Crystal record: Zr3TaSn2 (P-3m1)

Zr3TaSn2 was derived from Ti3TaSn2 (P-3m1; itself a constructed crystal) by replacing Ti by Zr.

The geometry is from r2SCAN (VASP, 450 eV cutoff) under symmetry constraints. Single-point runs followed with revTPSS (VASP). Values from PBEsol (VASP) and the machine-learned potential PET-OMAD-S follow a separate relaxation.

Computing times, on virtual CPUs of a shared AMD EPYC server
Method | k-points | One run
r2SCAN (VASP) | 9×9×6 | 6.1 min on 1 CPU
PBEsol (VASP) | 9×9×6 | 2.8 min on 1 CPU
MGGAC (VASP) | 9×9×6 | 3.9 min on 2 CPUs
revTPSS (VASP) | 9×9×6 | 6.4 min on 1 CPU
PET-OMAD-S | n/a | under 1 s on 1 CPU
One run is the wall time to compute the 6-atom cell from scratch, at fixed geometry with those k-points, plus any analysis of its bands, orbitals and charges, which differs between methods.

The density of states is a broadened average over interpolated bands, and can be 20% or more from the value at the Fermi level itself.

The crystal is trigonal (P-3m1). Its primitive cell in JSON:
{"lattice_angstrom": [[4.9697, 0.0, 0.0], [-2.4849, 4.3039, 0.0], [0.0, 0.0, 5.9667]], "species": ["Zr", "Zr", "Zr", "Sn", "Sn", "Ta"], "fractional": [[0.0, 0.0, 0.0], [0.3333, 0.6667, 0.291], [0.6667, 0.3333, 0.709], [0.3333, 0.6667, 0.775], [0.6667, 0.3333, 0.225], [0.0, 0.0, 0.5]]}

Property | Method and value
Formation energy (eV/atom) | r2SCAN gives −0.376, PBEsol gives −0.398, PET-OMAD-S gives −0.399
Volume per atom (Å³) | r2SCAN gives 21.27, PBEsol gives 20.66, PET-OMAD-S gives 20.60
Bulk modulus (GPa) | r2SCAN gives 126, PBEsol gives 130, PET-OMAD-S gives 122
Density of states at E_F (states/eV per atom) | r2SCAN gives 0.57, PBEsol gives 0.63, revTPSS gives 0.64
Shear modulus (GPa) | r2SCAN gives 41, PBEsol gives 40, PET-OMAD-S gives 33
Debye temperature from elasticity (K) | r2SCAN gives 257, PBEsol gives 253, PET-OMAD-S gives 232

It has no band gap in r2SCAN, and the states at the Fermi level are mainly Zr d.

At 0 K, PBEsol finds no imaginary vibration at the zone centre.